Relaxed structures from a DFT study of these cases:
- a single Pt adatom on bare cubic TaN(100), distorted
- a 2-atom Pt cluster on bare cubic TaN(100), distorted
- a 3-atom Pt cluster on bare cubic TaN(100), distorted
- a 4-atom Pt cluster on bare cubic TaN(100), distorted
- a 5-atom Pt cluster on bare cubic TaN(100), distorted
- a 6-atom Pt cluster on bare cubic TaN(100), distorted

They can include metastable forms and reference structures, such as a clean host or a free molecule. Learned potentials proposed many of the starting structures, and made any amorphous part.

A slab (N48PtTa48), relaxed in PBEsol with the first 32 atoms held:
97
Lattice="12.4087 0 0 0 12.4087 0 0 0 23.4" pbc="T T F"
N 0 0 2
N 3.102 0 2
N 6.204 0 2
N 9.307 0 2
Ta 1.551 1.551 2
Ta 4.653 1.551 2
Ta 7.755 1.551 2
Ta 10.858 1.551 2
N 0 3.102 2
N 3.102 3.102 2
N 6.204 3.102 2
N 9.307 3.102 2
Ta 1.551 4.653 2
Ta 4.653 4.653 2
Ta 7.755 4.653 2
Ta 10.858 4.653 2
N 0 6.204 2
N 3.102 6.204 2
N 6.204 6.204 2
N 9.307 6.204 2
Ta 1.551 7.755 2
Ta 4.653 7.755 2
Ta 7.755 7.755 2
Ta 10.858 7.755 2
N 0 9.306 2
N 3.102 9.306 2
N 6.204 9.306 2
N 9.307 9.306 2
Ta 1.551 10.858 2
Ta 4.653 10.858 2
Ta 7.755 10.858 2
Ta 10.858 10.858 2
Ta 2.932 0 4.143
Ta 9.158 0 4.142
N 4.636 1.378 4.117
N 10.839 1.382 4.121
N 1.558 1.718 4.113
N 7.756 1.719 4.12
N 1.557 4.482 4.112
N 7.759 4.492 4.116
N 4.642 4.826 4.092
N 10.858 4.816 4.099
Ta 2.936 6.204 4.141
Ta 9.149 6.204 4.113
N 4.642 7.582 4.092
N 10.858 7.592 4.099
N 1.557 7.927 4.111
N 7.759 7.916 4.116
N 1.558 10.69 4.113
N 7.756 10.689 4.12
N 4.636 11.03 4.117
N 10.839 11.026 4.121
Ta 0.117 0 4.174
Ta 6.315 0 4.197
Ta 3.243 3.095 4.16
Ta 6.089 3.118 4.209
Ta 9.431 3.111 4.162
Ta 12.291 3.096 4.199
Ta 0.133 6.204 4.173
Ta 6.36 6.204 4.183
Ta 3.244 9.313 4.16
Ta 6.089 9.29 4.209
Ta 9.431 9.297 4.162
Ta 12.291 9.312 4.198
Ta 7.69 1.514 6.208
Ta 1.494 1.574 6.204
Ta 4.708 1.579 6.208
Ta 10.93 1.614 6.213
Ta 1.488 4.612 6.199
Ta 4.655 4.571 6.184
Ta 10.94 4.578 6.192
N 9.449 6.204 6.227
Ta 1.488 7.795 6.198
Ta 4.655 7.838 6.184
Ta 10.94 7.83 6.192
Ta 1.494 10.834 6.204
Ta 4.709 10.829 6.208
Ta 10.93 10.795 6.213
Ta 7.689 10.895 6.208
N 3.086 0 6.395
N 9.304 0 6.396
N 9.305 3.116 6.425
Ta 7.697 4.754 6.375
N 3.05 6.204 6.379
N 6.007 6.204 6.363
Ta 7.697 7.655 6.375
N 9.305 9.293 6.425
N 12.394 0 6.535
N 3.096 3.072 6.483
N 0.007 6.204 6.507
N 3.096 9.336 6.483
N 6.17 0 6.59
N 6.234 3.123 6.574
N 6.234 9.286 6.574
N 0.025 3.084 6.682
N 0.025 9.324 6.681
Pt 7.823 6.205 8.492

A slab (N48PtTa48), relaxed in PBEsol with the first 32 atoms held:
97
Lattice="12.4087 0 0 0 12.4087 0 0 0 23.4" pbc="T T F"
N 0 0 2
N 3.102 0 2
N 6.204 0 2
N 9.307 0 2
Ta 1.551 1.551 2
Ta 4.653 1.551 2
Ta 7.755 1.551 2
Ta 10.858 1.551 2
N 0 3.102 2
N 3.102 3.102 2
N 6.204 3.102 2
N 9.307 3.102 2
Ta 1.551 4.653 2
Ta 4.653 4.653 2
Ta 7.755 4.653 2
Ta 10.858 4.653 2
N 0 6.204 2
N 3.102 6.204 2
N 6.204 6.204 2
N 9.307 6.204 2
Ta 1.551 7.755 2
Ta 4.653 7.755 2
Ta 7.755 7.755 2
Ta 10.858 7.755 2
N 0 9.306 2
N 3.102 9.306 2
N 6.204 9.306 2
N 9.307 9.306 2
Ta 1.551 10.858 2
Ta 4.653 10.858 2
Ta 7.755 10.858 2
Ta 10.858 10.858 2
N 4.654 1.377 4.124
N 10.852 1.381 4.117
N 1.581 1.722 4.126
N 7.779 1.725 4.124
Ta 3.266 3.102 4.132
Ta 9.484 3.102 4.139
N 1.581 4.482 4.126
N 7.779 4.479 4.124
N 4.654 4.826 4.124
N 10.852 4.822 4.117
N 4.65 7.591 4.118
N 10.854 7.582 4.109
N 1.554 7.923 4.098
N 7.769 7.93 4.089
Ta 3.27 9.306 4.1
Ta 9.475 9.306 4.134
N 1.554 10.69 4.097
N 7.769 10.683 4.09
N 4.65 11.021 4.118
N 10.854 11.03 4.109
Ta 0.121 0.006 4.206
Ta 9.165 0.005 4.153
Ta 6.101 3.102 4.205
Ta 12.303 3.102 4.186
Ta 0.121 6.198 4.207
Ta 2.971 6.215 4.154
Ta 6.322 6.223 4.225
Ta 9.165 6.199 4.153
Ta 6.05 9.306 4.193
Ta 12.28 9.306 4.181
Ta 2.971 12.397 4.154
Ta 6.322 12.39 4.226
Ta 1.463 1.496 6.217
Ta 7.692 1.527 6.212
Ta 10.928 1.532 6.206
Ta 4.735 1.594 6.21
Ta 4.736 4.609 6.209
Ta 1.464 4.708 6.217
Ta 7.693 4.676 6.212
Ta 10.928 4.673 6.206
Ta 1.461 7.675 6.191
Ta 7.756 7.661 6.184
Ta 10.934 7.72 6.195
N 2.977 9.307 6.206
Ta 1.46 10.938 6.191
Ta 10.933 10.892 6.195
Ta 7.755 10.952 6.185
N 3.115 3.102 6.38
N 9.329 3.102 6.389
N 3.102 6.216 6.404
Ta 4.729 7.855 6.37
N 6.42 9.306 6.365
N 9.367 9.306 6.368
Ta 4.728 10.758 6.371
N 3.102 12.396 6.405
N 9.316 0.032 6.47
N 9.317 6.171 6.47
N 0.004 9.306 6.521
N 0.02 3.102 6.567
N 6.247 3.102 6.614
N 6.175 6.221 6.587
N 6.174 12.391 6.588
N 12.382 0.017 6.696
N 12.383 6.187 6.697
Pt 4.598 9.304 8.484

A slab (N48PtTa48), relaxed in PBEsol with the first 32 atoms held:
97
Lattice="12.4087 0 0 0 12.4087 0 0 0 23.4" pbc="T T F"
N 0 0 2
N 3.102 0 2
N 6.204 0 2
N 9.307 0 2
Ta 1.551 1.551 2
Ta 4.653 1.551 2
Ta 7.755 1.551 2
Ta 10.858 1.551 2
N 0 3.102 2
N 3.102 3.102 2
N 6.204 3.102 2
N 9.307 3.102 2
Ta 1.551 4.653 2
Ta 4.653 4.653 2
Ta 7.755 4.653 2
Ta 10.858 4.653 2
N 0 6.204 2
N 3.102 6.204 2
N 6.204 6.204 2
N 9.307 6.204 2
Ta 1.551 7.755 2
Ta 4.653 7.755 2
Ta 7.755 7.755 2
Ta 10.858 7.755 2
N 0 9.306 2
N 3.102 9.306 2
N 6.204 9.306 2
N 9.307 9.306 2
Ta 1.551 10.858 2
Ta 4.653 10.858 2
Ta 7.755 10.858 2
Ta 10.858 10.858 2
N 4.636 1.374 4.112
N 10.848 1.388 4.102
N 1.565 1.718 4.114
N 7.78 1.722 4.113
Ta 3.257 3.103 4.135
Ta 9.468 3.116 4.128
N 1.566 4.484 4.125
N 7.758 4.474 4.119
N 4.638 4.822 4.125
N 10.854 4.832 4.119
Ta 2.947 6.203 4.135
Ta 9.145 6.19 4.127
N 4.64 7.588 4.114
N 10.832 7.584 4.113
N 1.568 7.932 4.112
N 7.765 7.919 4.102
Ta 3.26 9.313 4.137
Ta 9.47 9.324 4.109
N 1.554 10.682 4.118
N 7.753 10.685 4.145
N 4.65 11.032 4.118
N 10.86 11.029 4.146
Ta 2.944 12.402 4.137
Ta 9.143 12.391 4.109
Ta 6.087 3.099 4.206
Ta 12.299 3.106 4.207
Ta 0.117 6.207 4.206
Ta 6.314 6.2 4.207
Ta 6.094 9.325 4.226
Ta 12.277 9.314 4.22
Ta 0.11 12.39 4.226
Ta 6.336 12.401 4.22
N 9.315 0.158 6.24
Ta 1.483 1.54 6.201
Ta 7.656 1.532 6.195
Ta 4.719 1.57 6.201
Ta 10.952 1.641 6.192
Ta 4.73 4.608 6.214
Ta 10.939 4.638 6.204
Ta 1.475 4.698 6.214
Ta 7.674 4.668 6.204
Ta 1.485 7.736 6.201
Ta 7.661 7.666 6.192
Ta 4.721 7.767 6.201
Ta 10.957 7.774 6.195
N 9.298 9.148 6.241
Ta 4.735 10.799 6.211
Ta 1.469 10.916 6.211
N 3.111 3.099 6.398
N 9.318 3.128 6.382
N 3.093 6.207 6.398
N 9.295 6.178 6.381
N 3.113 9.309 6.398
Ta 10.834 10.832 6.365
Ta 7.78 10.883 6.365
N 3.092 12.406 6.398
N 12.354 0.015 6.57
N 0.055 3.131 6.631
N 6.216 3.097 6.634
N 6.15 6.175 6.631
N 12.397 6.209 6.634
N 0.02 9.327 6.586
N 6.26 9.292 6.57
N 6.184 12.388 6.586
Pt 9.307 10.858 8.44

A slab (N48PtTa48, net moment 0.7 μB), relaxed in r2SCAN+rVV10 with the first 32 atoms held:
97
Lattice="12.4087 0 0 0 12.4087 0 0 0 23.4" pbc="T T F"
N 0 0 2
N 3.102 0 2
N 6.204 0 2
N 9.307 0 2
Ta 1.551 1.551 2
Ta 4.653 1.551 2
Ta 7.755 1.551 2
Ta 10.858 1.551 2
N 0 3.102 2
N 3.102 3.102 2
N 6.204 3.102 2
N 9.307 3.102 2
Ta 1.551 4.653 2
Ta 4.653 4.653 2
Ta 7.755 4.653 2
Ta 10.858 4.653 2
N 0 6.204 2
N 3.102 6.204 2
N 6.204 6.204 2
N 9.307 6.204 2
Ta 1.551 7.755 2
Ta 4.653 7.755 2
Ta 7.755 7.755 2
Ta 10.858 7.755 2
N 0 9.306 2
N 3.102 9.306 2
N 6.204 9.306 2
N 9.307 9.306 2
Ta 1.551 10.858 2
Ta 4.653 10.858 2
Ta 7.755 10.858 2
Ta 10.858 10.858 2
Ta 9.149 0.039 4.127
N 1.604 1.742 4.119
N 7.778 1.756 4.124
Ta 3.301 3.118 4.116
Ta 9.499 3.111 4.127
N 1.597 4.488 4.144
N 10.863 4.846 4.126
N 4.655 4.864 4.133
Ta 9.15 6.202 4.126
N 4.65 7.598 4.123
N 10.848 7.58 4.148
N 7.788 7.949 4.095
N 1.58 7.951 4.088
Ta 3.316 9.327 4.076
Ta 9.495 9.32 4.108
N 1.575 10.688 4.105
N 7.796 10.7 4.13
N 4.653 11.047 4.141
N 10.845 11.063 4.122
Ta 0.144 0.015 4.232
Ta 2.943 0.004 4.153
N 4.653 1.377 4.159
N 10.867 1.382 4.154
Ta 6.099 3.117 4.236
Ta 12.331 3.11 4.228
N 7.786 4.481 4.15
Ta 0.142 6.213 4.234
Ta 2.938 6.221 4.151
Ta 12.301 9.317 4.224
Ta 6.332 6.234 4.257
Ta 6.056 9.322 4.268
Ta 6.328 12.404 4.261
Ta 7.667 1.543 6.215
Ta 1.449 1.55 6.22
Ta 4.753 1.62 6.243
Ta 10.951 1.612 6.236
Ta 4.756 4.595 6.226
Ta 10.956 4.584 6.219
Ta 1.453 4.653 6.236
Ta 7.665 4.66 6.23
Ta 7.729 7.649 6.189
Ta 1.472 7.702 6.189
Ta 10.985 7.813 6.221
N 3.017 9.309 6.179
Ta 10.993 10.79 6.205
Ta 1.479 10.908 6.199
Ta 7.725 10.964 6.212
N 9.324 0.031 6.384
N 3.122 3.109 6.391
N 9.316 3.109 6.4
N 3.096 6.222 6.366
N 9.324 6.182 6.384
Ta 4.764 7.915 6.422
N 9.379 9.314 6.355
Ta 4.77 10.739 6.431
N 3.094 12.406 6.376
N 6.468 9.311 6.499
N 12.362 0.021 6.648
N 6.148 6.23 6.636
N 12.361 6.184 6.65
N 6.255 3.106 6.73
N 0.074 9.306 6.668
N 6.152 12.405 6.653
N 0.039 3.103 6.761
Pt 4.513 9.339 8.558

A slab (N48PtTa48), relaxed in RPBE with the first 32 atoms held:
97
Lattice="12.4087 0 0 0 12.4087 0 0 0 23.4" pbc="T T F"
N 0 0 2
N 3.102 0 2
N 6.204 0 2
N 9.307 0 2
Ta 1.551 1.551 2
Ta 4.653 1.551 2
Ta 7.755 1.551 2
Ta 10.858 1.551 2
N 0 3.102 2
N 3.102 3.102 2
N 6.204 3.102 2
N 9.307 3.102 2
Ta 1.551 4.653 2
Ta 4.653 4.653 2
Ta 7.755 4.653 2
Ta 10.858 4.653 2
N 0 6.204 2
N 3.102 6.204 2
N 6.204 6.204 2
N 9.307 6.204 2
Ta 1.551 7.755 2
Ta 4.653 7.755 2
Ta 7.755 7.755 2
Ta 10.858 7.755 2
N 0 9.306 2
N 3.102 9.306 2
N 6.204 9.306 2
N 9.307 9.306 2
Ta 1.551 10.858 2
Ta 4.653 10.858 2
Ta 7.755 10.858 2
Ta 10.858 10.858 2
N 1.554 7.908 4.147
N 7.745 7.935 4.142
Ta 3.25 9.308 4.137
N 1.554 10.708 4.146
N 7.746 10.678 4.141
N 4.658 1.394 4.187
N 10.835 1.387 4.158
N 1.575 1.706 4.192
N 7.794 1.723 4.168
Ta 3.242 3.102 4.174
Ta 9.499 3.104 4.203
Ta 12.305 3.103 4.238
N 1.576 4.498 4.193
N 7.794 4.484 4.169
N 4.657 4.811 4.188
N 10.837 4.82 4.158
Ta 2.99 6.214 4.19
Ta 9.157 6.21 4.194
N 4.657 7.603 4.159
N 10.84 7.598 4.154
Ta 9.46 9.306 4.187
Ta 12.284 9.309 4.231
N 4.658 11.01 4.161
N 10.837 11.017 4.155
Ta 2.991 12.399 4.192
Ta 9.156 12.405 4.196
Ta 0.088 0.008 4.267
Ta 6.126 3.103 4.271
Ta 0.09 6.198 4.267
Ta 6.324 6.216 4.293
Ta 6.324 12.398 4.289
Ta 6.042 9.307 4.353
Ta 1.437 1.468 6.331
Ta 10.951 1.484 6.317
Ta 4.755 1.626 6.324
Ta 7.674 1.572 6.315
Ta 4.755 4.579 6.325
Ta 7.675 4.634 6.316
Ta 1.436 4.74 6.332
Ta 10.95 4.724 6.317
Ta 1.431 7.648 6.303
Ta 7.75 7.676 6.286
Ta 10.958 7.671 6.304
N 2.977 9.308 6.272
Ta 7.754 10.938 6.283
Ta 10.961 10.944 6.305
Ta 1.436 10.968 6.302
N 9.372 9.309 6.43
N 3.106 3.103 6.458
N 9.338 3.103 6.461
N 3.103 6.212 6.477
Ta 4.723 7.883 6.523
Ta 4.724 10.731 6.535
N 3.104 12.403 6.479
N 9.301 0.036 6.575
N 9.3 6.171 6.578
N 6.434 9.308 6.595
N 12.401 9.308 6.607
N 0.017 3.104 6.675
N 6.169 6.221 6.729
N 6.17 12.392 6.73
N 6.246 3.103 6.905
N 12.396 0.014 7.023
N 12.394 6.193 7.024
Pt 4.497 9.311 8.707

A slab (N48Pt2Ta48), relaxed in PBEsol with the first 32 atoms held:
98
Lattice="12.4087 0 0 0 12.4087 0 0 0 23.4" pbc="T T F"
N 0 0 2
N 3.102 0 2
N 6.204 0 2
N 9.307 0 2
Ta 1.551 1.551 2
Ta 4.653 1.551 2
Ta 7.755 1.551 2
Ta 10.858 1.551 2
N 0 3.102 2
N 3.102 3.102 2
N 6.204 3.102 2
N 9.307 3.102 2
Ta 1.551 4.653 2
Ta 4.653 4.653 2
Ta 7.755 4.653 2
Ta 10.858 4.653 2
N 0 6.204 2
N 3.102 6.204 2
N 6.204 6.204 2
N 9.307 6.204 2
Ta 1.551 7.755 2
Ta 4.653 7.755 2
Ta 7.755 7.755 2
Ta 10.858 7.755 2
N 0 9.306 2
N 3.102 9.306 2
N 6.204 9.306 2
N 9.307 9.306 2
Ta 1.551 10.858 2
Ta 4.653 10.858 2
Ta 7.755 10.858 2
Ta 10.858 10.858 2
Ta 6.396 0 4.047
Ta 2.963 0 4.143
Ta 9.169 0 4.139
N 4.666 1.389 4.131
N 10.863 1.381 4.103
N 1.573 1.719 4.109
N 7.759 1.718 4.134
N 1.563 4.483 4.108
N 7.767 4.483 4.118
N 4.643 4.83 4.116
N 10.84 4.816 4.12
Ta 2.935 6.204 4.137
Ta 9.162 6.204 4.136
N 4.643 7.579 4.116
N 10.84 7.593 4.12
N 1.563 7.926 4.107
N 7.766 7.926 4.118
N 1.573 10.69 4.109
N 7.759 10.69 4.131
N 4.666 11.02 4.132
N 10.864 11.027 4.103
Ta 0.138 0 4.161
Ta 3.262 3.101 4.178
Ta 6.078 3.082 4.231
Ta 9.434 3.089 4.176
Ta 12.296 3.104 4.194
Ta 0.12 6.204 4.168
Ta 6.328 6.204 4.19
Ta 3.263 9.309 4.177
Ta 6.078 9.326 4.23
Ta 9.434 9.319 4.176
Ta 12.297 9.305 4.193
N 6.169 0.001 6.085
Ta 1.478 1.606 6.2
Ta 10.936 1.624 6.203
Ta 1.489 4.617 6.199
Ta 4.709 4.601 6.214
Ta 10.92 4.583 6.216
Ta 7.688 4.678 6.209
Ta 7.688 7.733 6.209
Ta 1.489 7.791 6.199
Ta 4.71 7.808 6.213
Ta 10.92 7.826 6.216
Ta 1.478 10.803 6.2
Ta 10.936 10.784 6.203
N 2.981 0 6.329
N 9.432 0 6.303
Ta 7.742 1.508 6.349
Ta 4.661 1.557 6.338
Ta 4.662 10.851 6.34
Ta 7.742 10.903 6.346
N 3.084 6.204 6.375
N 9.297 6.205 6.396
N 0 0 6.492
N 3.099 3.113 6.486
N 9.305 3.105 6.471
N 12.395 6.204 6.509
N 3.099 9.295 6.485
N 9.305 9.304 6.471
N 6.228 3.079 6.585
N 6.166 6.205 6.57
N 6.229 9.33 6.585
N 0.014 3.122 6.707
N 0.015 9.287 6.707
Pt 7.479 0.004 8.477
Pt 4.904 12.405 8.466

A slab (N48Pt2Ta48), relaxed in PBEsol with the first 32 atoms held:
98
Lattice="12.4087 0 0 0 12.4087 0 0 0 23.4" pbc="T T F"
N 0 0 2
N 3.102 0 2
N 6.204 0 2
N 9.307 0 2
Ta 1.551 1.551 2
Ta 4.653 1.551 2
Ta 7.755 1.551 2
Ta 10.858 1.551 2
N 0 3.102 2
N 3.102 3.102 2
N 6.204 3.102 2
N 9.307 3.102 2
Ta 1.551 4.653 2
Ta 4.653 4.653 2
Ta 7.755 4.653 2
Ta 10.858 4.653 2
N 0 6.204 2
N 3.102 6.204 2
N 6.204 6.204 2
N 9.307 6.204 2
Ta 1.551 7.755 2
Ta 4.653 7.755 2
Ta 7.755 7.755 2
Ta 10.858 7.755 2
N 0 9.306 2
N 3.102 9.306 2
N 6.204 9.306 2
N 9.307 9.306 2
Ta 1.551 10.858 2
Ta 4.653 10.858 2
Ta 7.755 10.858 2
Ta 10.858 10.858 2
Ta 3.292 3.102 4.041
Ta 2.944 0.002 4.127
Ta 9.15 0.001 4.133
N 10.858 1.379 4.118
N 1.563 1.711 4.135
N 7.777 1.726 4.118
Ta 9.477 3.102 4.134
N 1.563 4.493 4.134
N 7.777 4.478 4.118
N 10.858 4.825 4.118
Ta 2.944 6.203 4.127
Ta 9.15 6.203 4.133
N 4.658 7.585 4.111
N 10.847 7.581 4.114
N 1.568 7.929 4.115
N 7.764 7.923 4.115
Ta 3.263 9.307 4.131
Ta 9.461 9.307 4.133
N 1.569 10.684 4.115
N 7.764 10.69 4.115
N 4.658 11.028 4.111
N 10.847 11.032 4.114
Ta 0.133 0.004 4.219
Ta 6.322 0.02 4.227
N 4.654 1.387 4.158
Ta 6.078 3.102 4.243
Ta 12.324 3.102 4.245
N 4.654 4.817 4.159
Ta 0.132 6.2 4.22
Ta 6.322 6.184 4.227
Ta 6.09 9.307 4.208
Ta 12.293 9.307 4.201
N 3.072 3.104 6.069
Ta 7.677 1.526 6.213
Ta 10.94 1.592 6.211
Ta 10.94 4.612 6.211
Ta 7.678 4.679 6.213
Ta 1.464 7.743 6.205
Ta 7.685 7.735 6.202
Ta 4.739 7.817 6.203
Ta 10.931 7.785 6.201
Ta 4.738 10.797 6.203
Ta 10.931 10.829 6.201
Ta 1.464 10.87 6.205
Ta 7.684 10.879 6.203
Ta 1.539 1.503 6.336
Ta 1.538 4.702 6.334
N 3.105 6.319 6.31
N 3.105 12.295 6.31
N 9.296 0.009 6.389
Ta 4.667 1.591 6.358
N 9.325 3.102 6.399
Ta 4.669 4.614 6.357
N 9.296 6.196 6.389
N 3.108 9.306 6.391
N 9.316 9.307 6.396
N 6.166 0.001 6.589
N 0.052 3.102 6.587
N 6.233 3.102 6.616
N 6.168 6.205 6.588
N 12.372 6.21 6.603
N 0.006 9.306 6.632
N 6.263 9.307 6.635
N 12.373 12.404 6.603
Pt 3.118 1.826 8.454
Pt 3.118 4.402 8.453

A slab (N48Pt2Ta48), relaxed in PBEsol with the first 32 atoms held:
98
Lattice="12.4087 0 0 0 12.4087 0 0 0 23.4" pbc="T T F"
N 0 0 2
N 3.102 0 2
N 6.204 0 2
N 9.307 0 2
Ta 1.551 1.551 2
Ta 4.653 1.551 2
Ta 7.755 1.551 2
Ta 10.858 1.551 2
N 0 3.102 2
N 3.102 3.102 2
N 6.204 3.102 2
N 9.307 3.102 2
Ta 1.551 4.653 2
Ta 4.653 4.653 2
Ta 7.755 4.653 2
Ta 10.858 4.653 2
N 0 6.204 2
N 3.102 6.204 2
N 6.204 6.204 2
N 9.307 6.204 2
Ta 1.551 7.755 2
Ta 4.653 7.755 2
Ta 7.755 7.755 2
Ta 10.858 7.755 2
N 0 9.306 2
N 3.102 9.306 2
N 6.204 9.306 2
N 9.307 9.306 2
Ta 1.551 10.858 2
Ta 4.653 10.858 2
Ta 7.755 10.858 2
Ta 10.858 10.858 2
Ta 2.967 0 4.136
Ta 9.151 0.009 4.129
N 4.659 1.367 4.109
N 10.843 1.386 4.116
N 1.559 1.709 4.121
N 7.769 1.732 4.115
Ta 3.263 3.077 4.13
Ta 9.447 3.101 4.129
N 1.566 4.471 4.107
N 7.739 4.5 4.111
N 4.606 4.792 4.139
N 10.849 4.816 4.098
Ta 2.926 6.208 4.113
Ta 9.122 6.213 4.089
N 4.6 7.617 4.142
N 10.846 7.578 4.148
N 1.565 7.944 4.114
N 7.731 7.912 4.11
Ta 3.264 9.333 4.139
Ta 9.469 9.285 4.111
N 1.552 10.694 4.112
N 7.777 10.683 4.101
N 4.664 11.042 4.101
N 10.836 11.017 4.12
Ta 6.343 0.004 4.195
Ta 6.081 3.12 4.232
Ta 12.297 3.092 4.203
Ta 0.093 6.225 4.212
Ta 6.078 9.275 4.22
Ta 12.279 9.298 4.224
Ta 0.125 12.405 4.214
Ta 6.249 6.213 4.289
Ta 1.463 1.5 6.207
Ta 4.713 1.618 6.201
Ta 7.663 1.556 6.2
Ta 10.925 1.588 6.207
Ta 1.459 4.645 6.183
Ta 10.952 4.562 6.192
N 9.392 6.085 6.183
Ta 1.438 7.729 6.193
Ta 4.705 10.804 6.19
Ta 10.953 10.81 6.21
Ta 1.469 10.873 6.199
Ta 7.643 10.922 6.184
Ta 7.822 4.617 6.254
N 2.974 6.206 6.298
Ta 7.889 7.85 6.342
N 9.312 9.471 6.285
N 9.273 0.023 6.369
N 3.114 3.129 6.36
N 9.328 3.059 6.436
Ta 4.723 4.722 6.368
Ta 4.731 7.665 6.37
Ta 10.873 7.742 6.359
N 3.125 9.262 6.358
N 3.088 12.396 6.389
N 6.243 9.293 6.549
N 6.143 0.027 6.586
N 6.206 3.123 6.595
N 12.36 6.176 6.573
N 0.019 9.298 6.63
N 12.376 12.402 6.605
N 0.052 3.067 6.656
N 5.091 6.168 7.701
Pt 7.007 6.247 8.124
Pt 9.244 7.582 8.52

A slab (N48Pt2Ta48, net moment 0.6 μB), relaxed in r2SCAN+rVV10 with the first 32 atoms held:
98
Lattice="12.4087 0 0 0 12.4087 0 0 0 23.4" pbc="T T F"
N 0 0 2
N 3.102 0 2
N 6.204 0 2
N 9.307 0 2
Ta 1.551 1.551 2
Ta 4.653 1.551 2
Ta 7.755 1.551 2
Ta 10.858 1.551 2
N 0 3.102 2
N 3.102 3.102 2
N 6.204 3.102 2
N 9.307 3.102 2
Ta 1.551 4.653 2
Ta 4.653 4.653 2
Ta 7.755 4.653 2
Ta 10.858 4.653 2
N 0 6.204 2
N 3.102 6.204 2
N 6.204 6.204 2
N 9.307 6.204 2
Ta 1.551 7.755 2
Ta 4.653 7.755 2
Ta 7.755 7.755 2
Ta 10.858 7.755 2
N 0 9.306 2
N 3.102 9.306 2
N 6.204 9.306 2
N 9.307 9.306 2
Ta 1.551 10.858 2
Ta 4.653 10.858 2
Ta 7.755 10.858 2
Ta 10.858 10.858 2
Ta 3.329 3.111 4.037
Ta 2.903 0.022 4.133
N 1.575 1.742 4.142
N 7.792 1.727 4.133
Ta 9.488 3.108 4.117
N 1.574 4.481 4.141
N 10.864 4.832 4.136
Ta 2.908 6.199 4.136
Ta 9.156 6.214 4.123
N 4.656 7.568 4.122
N 1.617 7.941 4.106
N 7.769 7.937 4.124
Ta 3.314 9.314 4.131
Ta 9.475 9.317 4.116
N 1.61 10.685 4.096
N 10.859 11.034 4.135
N 4.651 11.064 4.106
Ta 9.16 12.403 4.124
Ta 0.154 0.009 4.206
N 4.65 1.379 4.177
N 10.862 1.384 4.153
N 7.791 4.482 4.165
N 4.652 4.838 4.182
Ta 0.15 6.213 4.205
N 10.845 7.59 4.152
Ta 6.078 9.317 4.224
Ta 12.338 9.305 4.215
N 7.77 10.691 4.161
Ta 6.324 0.025 4.27
Ta 6.078 3.107 4.265
Ta 12.342 3.105 4.301
Ta 6.324 6.184 4.271
N 3.109 3.104 6.07
Ta 7.649 1.483 6.234
Ta 10.98 1.641 6.244
Ta 10.984 4.56 6.237
Ta 7.667 7.673 6.211
Ta 1.434 7.845 6.221
Ta 4.742 7.798 6.213
Ta 10.996 7.861 6.245
Ta 10.998 10.749 6.238
Ta 1.435 10.773 6.217
Ta 4.745 10.813 6.205
Ta 7.665 10.924 6.236
Ta 1.544 4.662 6.347
Ta 7.654 4.708 6.251
N 3.086 6.322 6.275
N 3.09 12.296 6.265
N 9.305 0.01 6.36
Ta 1.54 1.554 6.353
Ta 4.691 1.586 6.377
N 9.332 3.103 6.378
Ta 4.692 4.612 6.386
N 9.305 6.192 6.36
N 3.129 9.307 6.406
N 9.322 9.307 6.359
N 12.388 6.217 6.571
N 6.285 9.303 6.641
N 12.388 12.399 6.567
N 0.074 3.105 6.724
N 6.256 3.099 6.67
N 6.135 6.207 6.679
N 6.136 12.401 6.69
N 0.011 9.311 6.946
Pt 3.107 1.818 8.491
Pt 3.126 4.391 8.492

A slab (N48Pt2Ta48, net moment 0.1 μB), relaxed in RPBE with the first 32 atoms held:
98
Lattice="12.4087 0 0 0 12.4087 0 0 0 23.4" pbc="T T F"
N 0 0 2
N 3.102 0 2
N 6.204 0 2
N 9.307 0 2
Ta 1.551 1.551 2
Ta 4.653 1.551 2
Ta 7.755 1.551 2
Ta 10.858 1.551 2
N 0 3.102 2
N 3.102 3.102 2
N 6.204 3.102 2
N 9.307 3.102 2
Ta 1.551 4.653 2
Ta 4.653 4.653 2
Ta 7.755 4.653 2
Ta 10.858 4.653 2
N 0 6.204 2
N 3.102 6.204 2
N 6.204 6.204 2
N 9.307 6.204 2
Ta 1.551 7.755 2
Ta 4.653 7.755 2
Ta 7.755 7.755 2
Ta 10.858 7.755 2
N 0 9.306 2
N 3.102 9.306 2
N 6.204 9.306 2
N 9.307 9.306 2
Ta 1.551 10.858 2
Ta 4.653 10.858 2
Ta 7.755 10.858 2
Ta 10.858 10.858 2
Ta 3.271 3.102 4.084
N 1.585 7.914 4.149
N 1.585 10.698 4.148
Ta 2.939 0.01 4.168
N 4.647 1.405 4.231
N 10.857 1.39 4.181
N 1.557 1.71 4.204
N 7.783 1.71 4.176
Ta 9.46 3.102 4.176
N 1.557 4.493 4.204
N 7.783 4.494 4.176
N 4.648 4.799 4.231
N 10.857 4.813 4.181
Ta 2.939 6.193 4.167
Ta 9.169 6.214 4.173
N 4.658 7.58 4.157
N 10.852 7.602 4.173
N 7.752 7.91 4.167
Ta 3.265 9.306 4.185
Ta 9.44 9.306 4.177
N 7.753 10.703 4.167
N 4.657 11.033 4.158
N 10.851 11.01 4.173
Ta 9.169 12.398 4.173
Ta 0.124 0.002 4.269
Ta 6.305 0.027 4.308
Ta 6.098 3.102 4.348
Ta 12.341 3.102 4.349
Ta 0.123 6.201 4.27
Ta 6.305 6.177 4.308
Ta 6.095 9.307 4.277
Ta 12.333 9.306 4.263
N 3.103 3.102 6.159
Ta 7.663 1.523 6.327
Ta 10.952 1.624 6.331
Ta 10.953 4.581 6.331
Ta 7.664 4.679 6.327
Ta 7.67 7.733 6.305
Ta 1.447 7.828 6.31
Ta 4.732 7.807 6.304
Ta 10.966 7.842 6.322
Ta 1.447 10.785 6.309
Ta 4.731 10.805 6.305
Ta 10.966 10.77 6.322
Ta 7.668 10.88 6.306
N 9.302 0.004 6.449
N 9.302 6.199 6.45
N 3.086 6.306 6.355
N 3.086 12.307 6.354
Ta 1.541 1.542 6.475
Ta 4.67 1.579 6.505
N 9.314 3.102 6.505
Ta 4.67 4.626 6.505
Ta 1.543 4.665 6.476
N 3.117 9.306 6.529
N 9.304 9.306 6.486
N 12.386 6.215 6.69
N 12.385 12.398 6.687
N 0.041 3.103 6.829
N 6.232 3.102 6.801
N 6.163 6.211 6.771
N 6.253 9.306 6.82
N 6.162 12.402 6.772
N 12.404 9.306 7.019
Pt 3.107 1.78 8.651
Pt 3.111 4.426 8.652
